Relaxed crystal structures

Fe2InO4 (P1), relaxed in r2SCAN+U:
{"group": "P1", "cell": {"a": 3.319, "b": 3.356, "c": 8.874, "alpha": 80.29, "beta": 79.52, "gamma": 60.73}, "sites": [["Fe", "1a", 0, 0, 0], ["Fe", "1a", 0.4213, 0.4132, 0.7054], ["In", "1a", 0.2062, 0.226, 0.3519], ["O", "1a", 0.0714, 0.0492, 0.768], ["O", "1a", 0.3295, 0.3332, 0.9944], ["O", "1a", 0.4981, 0.5262, 0.4719], ["O", "1a", 0.9156, 0.926, 0.2293]]}

FeScO3 (R3m), relaxed in r2SCAN+U:
{"group": "R3m", "cell": {"a": 3.296, "c": 18.016}, "sites": [["Fe", "3a", 0, 0, 0], ["Sc", "3a", 0, 0, 0.4974], ["O", "3a", 0, 0, 0.1137], ["O", "3a", 0, 0, 0.8906], ["O", "3a", 0, 0, 0.34]]}

Fe2O3 (R3m), relaxed in r2SCAN+U:
{"group": "R3m", "cell": {"a": 3.211, "c": 18.009}, "sites": [["Fe", "3a", 0, 0, 0], ["Fe", "3a", 0, 0, 0.4993], ["O", "3a", 0, 0, 0.115], ["O", "3a", 0, 0, 0.8888], ["O", "3a", 0, 0, 0.337]]}

FeScO3 (R3m), relaxed in HSE06:
{"group": "R3m", "cell": {"a": 3.287, "c": 18.01}, "sites": [["Fe", "3a", 0, 0, 0], ["Sc", "3a", 0, 0, 0.4977], ["O", "3a", 0, 0, 0.1136], ["O", "3a", 0, 0, 0.8907], ["O", "3a", 0, 0, 0.3393]]}
